Relaxed crystal structures

LiMnPO4 (Cmcm), relaxed in r2SCAN+U:
{"group": "Cmcm", "cell": {"a": 5.58, "b": 8.381, "c": 6.254}, "sites": [["Mn", "4a", 0, 0, 0], ["Li", "4c", 0, 0.6651, 0.25], ["P", "4c", 0, 0.3542, 0.25], ["O", "8f", 0, 0.2523, 0.0479], ["O", "8g", 0.2219, 0.4685, 0.25]]}

Li2Mn2(SO4)3 (Cm), relaxed in r2SCAN+U:
{"group": "Cm", "cell": {"a": 4.962, "b": 22.111, "c": 4.789, "beta": 115.52}, "sites": [["Li", "4b", 0, 0.2111, 0], ["Mn", "4b", 0.0096, 0.0774, 0.0792], ["S", "2a", 0.6592, 0, 0.4236], ["S", "4b", 0.3631, 0.1558, 0.7223], ["O", "2a", 0.3251, 0, 0.3002], ["O", "2a", 0.7864, 0, 0.7702], ["O", "4b", 0.1898, 0.35, 0.8195], ["O", "4b", 0.207, 0.1584, 0.3788], ["O", "4b", 0.2552, 0.1034, 0.8303], ["O", "4b", 0.2548, 0.4449, 0.324], ["O", "4b", 0.3049, 0.2125, 0.8518]]}

Li2Mn2(SO4)3 (I-4), relaxed in r2SCAN+U:
{"group": "I-4", "cell": {"a": 4.796, "c": 23.404}, "sites": [["Li", "2c", 0, 0.5, 0.25], ["Li", "2d", 0, 0.5, 0.75], ["Mn", "4f", 0, 0.5, 0.0889], ["S", "2a", 0, 0, 0], ["S", "4e", 0, 0, 0.325], ["O", "8g", 0.155, 0.1997, 0.0361], ["O", "8g", 0.3117, 0.6701, 0.1387], ["O", "8g", 0.673, 0.6853, 0.211]]}

LiMn(CO3)2 (P2/c), relaxed in r2SCAN+U:
{"group": "P2/c", "cell": {"a": 5.565, "b": 4.66, "c": 7.502, "beta": 107.04}, "sites": [["Mn", "2a", 0, 0, 0], ["Li", "2b", 0.5, 0.5, 0], ["C", "2e", 0, 0.527, 0.25], ["C", "2f", 0.5, 0.03, 0.25], ["O", "2e", 0, 0.2535, 0.25], ["O", "4g", 0.1272, 0.6623, 0.3967], ["O", "2f", 0.5, 0.2962, 0.25], ["O", "4g", 0.3413, 0.8771, 0.1217]]}

Li2Mn2(SO4)3 (Fmm2), relaxed in r2SCAN:
{"group": "Fmm2", "cell": {"a": 5.548, "b": 19.492, "c": 8.02}, "sites": [["Li", "8b", 0.25, 0.25, 0], ["Mn", "8c", 0, 0.0855, 0.102], ["S", "4a", 0, 0, 0.457], ["S", "8c", 0, 0.1628, 0.7446], ["O", "8c", 0, 0.0626, 0.355], ["O", "8c", 0, 0.0996, 0.8424], ["O", "8c", 0, 0.2237, 0.8547], ["O", "8d", 0.2213, 0, 0.5643], ["O", "16e", 0.2173, 0.166, 0.6355]]}
